Relaxed structures from a DFT study of CNH2 adsorbed on Al-terminated Al3Ti(110)

They can include metastable forms and reference structures, such as a clean host or a free molecule. Learned potentials proposed many of the starting structures, and made any amorphous part.

A slab (Al66CH2NTi18), relaxed in rev-vdW-DF2 with the first 48 atoms held:
88
Lattice="10.842 0 0 -2.7105 12.9145 0 0 0 25" pbc="T T F"
Al 1.355 2.152 6
Al 4.066 2.152 6
Al 6.776 2.152 6
Al 9.487 2.152 6
Al -1.355 6.457 6
Al 1.355 6.457 6
Al 4.066 6.457 6
Al 6.776 6.457 6
Al -1.355 10.762 6
Al 1.355 10.762 6
Al 4.066 10.762 6
Al 6.776 10.762 6
Al 0 0 7.355
Ti 2.711 0 7.355
Al 5.421 0 7.355
Ti 8.132 0 7.355
Ti 0 4.305 7.355
Al 2.71 4.305 7.355
Ti 5.421 4.305 7.355
Al 8.132 4.305 7.355
Al 0 8.61 7.355
Ti 2.711 8.61 7.355
Al 5.421 8.61 7.355
Ti 8.131 8.61 7.355
Al 1.355 2.152 8.71
Al 4.066 2.152 8.71
Al 6.776 2.152 8.71
Al 9.487 2.152 8.71
Al -1.355 6.457 8.71
Al 1.355 6.457 8.71
Al 4.066 6.457 8.71
Al 6.776 6.457 8.71
Al -1.355 10.762 8.71
Al 1.355 10.762 8.71
Al 4.066 10.762 8.71
Al 6.776 10.762 8.71
Ti 0 0 10.066
Al 2.711 0 10.066
Ti 5.421 0 10.066
Al 8.132 0 10.066
Al 0 4.305 10.066
Ti 2.71 4.305 10.066
Al 5.421 4.305 10.066
Ti 8.132 4.305 10.066
Ti 0 8.61 10.066
Al 2.711 8.61 10.066
Ti 5.421 8.61 10.066
Al 8.131 8.61 10.066
Al 1.359 2.148 11.382
Al 9.484 2.147 11.382
Al 4.061 2.163 11.416
Al 6.781 2.162 11.417
Al 1.355 6.449 11.449
Al -1.354 6.451 11.45
Al 4.065 6.453 11.396
Al 6.777 6.454 11.398
Al -1.357 10.76 11.402
Al 1.356 10.761 11.402
Al 4.067 10.763 11.401
Al 6.774 10.763 11.4
Ti 5.422 4.293 12.769
Ti 2.722 8.616 12.757
Ti 8.119 8.615 12.76
Ti 0.006 12.882 12.786
Ti 5.414 12.89 12.776
Al 2.739 4.275 12.916
Al 8.104 4.273 12.917
Al 0 8.64 12.86
Al 5.421 8.606 12.946
Al 8.129 12.853 12.946
Al 2.711 12.883 12.979
Ti 0.001 4.354 13.094
Al 1.392 2.049 14.002
Al 9.448 2.049 14.003
Al 4.114 6.434 14.045
Al 6.73 6.432 14.046
Al 4.078 2.116 14.071
Al 6.763 2.116 14.072
Al -1.358 10.735 14.064
Al 1.364 10.736 14.062
Al 4.065 10.742 14.057
Al 6.768 10.74 14.058
Al 1.519 6.71 14.179
Al 9.323 6.707 14.18
C 0.001 5.703 14.818
N 0.005 4.45 15.445
H -0.84 4.16 15.944
H 0.852 4.164 15.943

A slab (Al66CH2NTi18), relaxed in rev-vdW-DF2 with the first 48 atoms held:
88
Lattice="10.842 0 0 -2.7105 12.9145 0 0 0 25" pbc="T T F"
Al 1.355 2.152 6
Al 4.066 2.152 6
Al 6.776 2.152 6
Al 9.487 2.152 6
Al -1.355 6.457 6
Al 1.355 6.457 6
Al 4.066 6.457 6
Al 6.776 6.457 6
Al -1.355 10.762 6
Al 1.355 10.762 6
Al 4.066 10.762 6
Al 6.776 10.762 6
Al 0 0 7.355
Ti 2.711 0 7.355
Al 5.421 0 7.355
Ti 8.132 0 7.355
Ti 0 4.305 7.355
Al 2.71 4.305 7.355
Ti 5.421 4.305 7.355
Al 8.132 4.305 7.355
Al 0 8.61 7.355
Ti 2.711 8.61 7.355
Al 5.421 8.61 7.355
Ti 8.131 8.61 7.355
Al 1.355 2.152 8.71
Al 4.066 2.152 8.71
Al 6.776 2.152 8.71
Al 9.487 2.152 8.71
Al -1.355 6.457 8.71
Al 1.355 6.457 8.71
Al 4.066 6.457 8.71
Al 6.776 6.457 8.71
Al -1.355 10.762 8.71
Al 1.355 10.762 8.71
Al 4.066 10.762 8.71
Al 6.776 10.762 8.71
Ti 0 0 10.066
Al 2.711 0 10.066
Ti 5.421 0 10.066
Al 8.132 0 10.066
Al 0 4.305 10.066
Ti 2.71 4.305 10.066
Al 5.421 4.305 10.066
Ti 8.132 4.305 10.066
Ti 0 8.61 10.066
Al 2.711 8.61 10.066
Ti 5.421 8.61 10.066
Al 8.131 8.61 10.066
Al 1.344 2.131 11.405
Al 9.48 2.141 11.398
Al 4.073 2.156 11.408
Al 6.777 2.152 11.411
Al 1.349 6.48 11.402
Al 4.078 6.462 11.383
Al 6.784 6.46 11.405
Al 9.482 6.462 11.398
Al -1.344 10.76 11.405
Al 1.366 10.767 11.411
Al 4.069 10.752 11.412
Al 6.784 10.762 11.406
Ti 2.713 0.023 12.8
Ti 0.036 4.302 12.809
Al 2.844 4.34 12.822
Ti 5.474 4.311 12.775
Ti 2.718 8.566 12.799
Ti 8.136 8.625 12.765
Ti 5.415 12.894 12.775
Al 5.434 8.634 12.941
Al 8.151 4.297 12.988
Al -0.008 8.638 12.962
Al 2.714 12.892 12.966
Al 8.119 12.898 12.96
Al 9.451 2.071 14.048
Al -1.365 6.512 14.039
Al 4.145 6.507 14.021
Al 6.811 6.469 14.05
Al 1.356 2.14 14.105
Al 4.108 2.13 14.062
Al 6.783 2.145 14.061
Al 1.357 10.743 14.073
Al 4.057 10.746 14.067
Al -1.361 10.785 14.064
Al 6.773 10.76 14.065
Al 1.348 6.467 14.226
C 1.402 4.257 14.279
N 1.593 4.929 15.575
H 2.501 4.751 16.032
H 0.825 4.734 16.23

A slab (Al66CH2NTi18), relaxed in rev-vdW-DF2 with the first 48 atoms held:
88
Lattice="10.842 0 0 -2.7105 12.9145 0 0 0 25" pbc="T T F"
Al 1.355 2.152 6
Al 4.066 2.152 6
Al 6.776 2.152 6
Al 9.487 2.152 6
Al -1.355 6.457 6
Al 1.355 6.457 6
Al 4.066 6.457 6
Al 6.776 6.457 6
Al -1.355 10.762 6
Al 1.355 10.762 6
Al 4.066 10.762 6
Al 6.776 10.762 6
Al 0 0 7.355
Ti 2.711 0 7.355
Al 5.421 0 7.355
Ti 8.132 0 7.355
Ti 0 4.305 7.355
Al 2.71 4.305 7.355
Ti 5.421 4.305 7.355
Al 8.132 4.305 7.355
Al 0 8.61 7.355
Ti 2.711 8.61 7.355
Al 5.421 8.61 7.355
Ti 8.131 8.61 7.355
Al 1.355 2.152 8.71
Al 4.066 2.152 8.71
Al 6.776 2.152 8.71
Al 9.487 2.152 8.71
Al -1.355 6.457 8.71
Al 1.355 6.457 8.71
Al 4.066 6.457 8.71
Al 6.776 6.457 8.71
Al -1.355 10.762 8.71
Al 1.355 10.762 8.71
Al 4.066 10.762 8.71
Al 6.776 10.762 8.71
Ti 0 0 10.066
Al 2.711 0 10.066
Ti 5.421 0 10.066
Al 8.132 0 10.066
Al 0 4.305 10.066
Ti 2.71 4.305 10.066
Al 5.421 4.305 10.066
Ti 8.132 4.305 10.066
Ti 0 8.61 10.066
Al 2.711 8.61 10.066
Ti 5.421 8.61 10.066
Al 8.131 8.61 10.066
Al 6.776 2.148 11.407
Al 9.486 2.149 11.406
Al 1.355 2.152 11.408
Al 4.066 2.154 11.414
Al 1.347 6.47 11.436
Al 4.075 6.452 11.392
Al 6.774 6.458 11.396
Al 9.478 6.45 11.391
Al -1.35 10.758 11.411
Al 1.354 10.773 11.403
Al 4.071 10.77 11.407
Al 6.775 10.756 11.413
Ti 2.716 0.008 12.792
Ti 8.14 -0.001 12.783
Ti -0.009 4.3 12.778
Ti 5.424 4.312 12.78
Ti 8.145 8.618 12.772
Al 2.718 4.283 12.939
Al -0.024 8.627 12.875
Ti 2.717 8.558 12.916
Al 5.454 8.629 12.924
Al 0.005 0.013 12.967
Al 5.429 0.006 12.963
Al 8.132 4.293 12.956
Al 6.827 6.477 14.034
Al 9.443 6.475 14.039
Al 1.351 2.15 14.065
Al 4.077 2.15 14.072
Al 6.78 2.158 14.061
Al 9.484 2.154 14.064
Al 1.218 6.293 14.137
Al 4.201 6.352 14.13
Al -1.34 10.775 14.064
Al 1.355 10.776 14.058
Al 4.089 10.787 14.059
Al 6.792 10.785 14.072
C 2.61 7.551 14.688
N 3.479 7.374 15.83
H 4.024 8.209 16.087
H 3.098 6.903 16.656

A slab (Al66CH2NTi18), relaxed in rev-vdW-DF2 with the first 48 atoms held:
88
Lattice="10.842 0 0 -2.7105 12.9145 0 0 0 25" pbc="T T F"
Al 1.355 2.152 6
Al 4.066 2.152 6
Al 6.776 2.152 6
Al 9.487 2.152 6
Al -1.355 6.457 6
Al 1.355 6.457 6
Al 4.066 6.457 6
Al 6.776 6.457 6
Al -1.355 10.762 6
Al 1.355 10.762 6
Al 4.066 10.762 6
Al 6.776 10.762 6
Al 0 0 7.355
Ti 2.711 0 7.355
Al 5.421 0 7.355
Ti 8.132 0 7.355
Ti 0 4.305 7.355
Al 2.71 4.305 7.355
Ti 5.421 4.305 7.355
Al 8.132 4.305 7.355
Al 0 8.61 7.355
Ti 2.711 8.61 7.355
Al 5.421 8.61 7.355
Ti 8.131 8.61 7.355
Al 1.355 2.152 8.71
Al 4.066 2.152 8.71
Al 6.776 2.152 8.71
Al 9.487 2.152 8.71
Al -1.355 6.457 8.71
Al 1.355 6.457 8.71
Al 4.066 6.457 8.71
Al 6.776 6.457 8.71
Al -1.355 10.762 8.71
Al 1.355 10.762 8.71
Al 4.066 10.762 8.71
Al 6.776 10.762 8.71
Ti 0 0 10.066
Al 2.711 0 10.066
Ti 5.421 0 10.066
Al 8.132 0 10.066
Al 0 4.305 10.066
Ti 2.71 4.305 10.066
Al 5.421 4.305 10.066
Ti 8.132 4.305 10.066
Ti 0 8.61 10.066
Al 2.711 8.61 10.066
Ti 5.421 8.61 10.066
Al 8.131 8.61 10.066
Al 9.49 2.149 11.411
Al 1.361 2.158 11.398
Al 4.059 2.152 11.436
Al 6.778 2.152 11.401
Al -1.355 6.456 11.405
Al 1.355 6.455 11.406
Al 4.067 6.456 11.404
Al 6.779 6.456 11.405
Al -1.356 10.747 11.41
Al 1.352 10.748 11.406
Al 4.059 10.765 11.416
Al 6.778 10.767 11.414
Ti 0.004 4.298 12.784
Ti 5.429 4.304 12.777
Ti 2.71 8.593 12.785
Ti 8.126 8.597 12.778
Ti 5.412 12.902 12.784
Ti 2.702 0.038 12.903
Al 2.709 4.322 12.901
Al -0.003 8.586 12.946
Al 2.724 12.878 12.918
Al 8.104 12.868 12.926
Al 8.138 4.298 12.958
Al 5.419 8.588 12.967
Al 1.293 2.221 14.049
Al 6.821 2.132 14.053
Al 9.474 2.123 14.063
Al 4.17 2.324 14.132
Al 4.072 6.443 14.061
Al 6.781 6.447 14.059
Al 9.484 6.447 14.061
Al 1.353 6.451 14.065
Al -1.373 10.706 14.062
Al 1.357 10.721 14.059
Al 4.056 10.737 14.073
Al 6.765 10.733 14.073
C 2.859 0.954 14.771
N 2.706 0.583 16.082
H -0.287 12.542 16.311
H 2.967 1.177 16.865

A slab (Al66CH2NTi18), relaxed in rev-vdW-DF2 with the first 48 atoms held:
88
Lattice="10.842 0 0 -2.7105 12.9145 0 0 0 25" pbc="T T F"
Al 1.355 2.152 6
Al 4.066 2.152 6
Al 6.776 2.152 6
Al 9.487 2.152 6
Al -1.355 6.457 6
Al 1.355 6.457 6
Al 4.066 6.457 6
Al 6.776 6.457 6
Al -1.355 10.762 6
Al 1.355 10.762 6
Al 4.066 10.762 6
Al 6.776 10.762 6
Al 0 0 7.355
Ti 2.711 0 7.355
Al 5.421 0 7.355
Ti 8.132 0 7.355
Ti 0 4.305 7.355
Al 2.71 4.305 7.355
Ti 5.421 4.305 7.355
Al 8.132 4.305 7.355
Al 0 8.61 7.355
Ti 2.711 8.61 7.355
Al 5.421 8.61 7.355
Ti 8.131 8.61 7.355
Al 1.355 2.152 8.71
Al 4.066 2.152 8.71
Al 6.776 2.152 8.71
Al 9.487 2.152 8.71
Al -1.355 6.457 8.71
Al 1.355 6.457 8.71
Al 4.066 6.457 8.71
Al 6.776 6.457 8.71
Al -1.355 10.762 8.71
Al 1.355 10.762 8.71
Al 4.066 10.762 8.71
Al 6.776 10.762 8.71
Ti 0 0 10.066
Al 2.711 0 10.066
Ti 5.421 0 10.066
Al 8.132 0 10.066
Al 0 4.305 10.066
Ti 2.71 4.305 10.066
Al 5.421 4.305 10.066
Ti 8.132 4.305 10.066
Ti 0 8.61 10.066
Al 2.711 8.61 10.066
Ti 5.421 8.61 10.066
Al 8.131 8.61 10.066
Al 1.357 2.146 11.45
Al 4.066 2.144 11.449
Al 6.775 2.148 11.396
Al 9.488 2.149 11.398
Al 1.354 6.455 11.402
Al 4.067 6.456 11.401
Al 6.777 6.458 11.401
Al 9.485 6.458 11.4
Al -1.358 10.757 11.382
Al 1.359 10.758 11.382
Al 4.061 10.772 11.416
Al 6.781 10.771 11.417
Ti -0.012 4.31 12.76
Ti 5.433 4.311 12.757
Ti 2.717 8.577 12.786
Ti 8.124 8.585 12.776
Ti 5.423 12.902 12.769
Al 2.711 4.336 12.86
Al 8.131 4.301 12.946
Al -0.002 8.548 12.946
Al 2.74 12.884 12.916
Al 8.104 12.882 12.916
Al 5.422 8.578 12.979
Ti 2.712 0.048 13.093
Al 6.825 2.128 14.044
Al 9.441 2.127 14.046
Al -1.393 10.658 14.003
Al 1.392 10.658 14.002
Al 1.353 6.43 14.065
Al 4.075 6.431 14.062
Al 6.776 6.437 14.057
Al 9.479 6.434 14.058
Al 4.079 10.726 14.071
Al 6.764 10.726 14.072
Al 1.192 2.403 14.18
Al 4.23 2.407 14.179
C 2.712 1.399 14.816
N 2.717 0.145 15.441
H -0.838 12.768 15.94
H 0.854 12.773 15.938
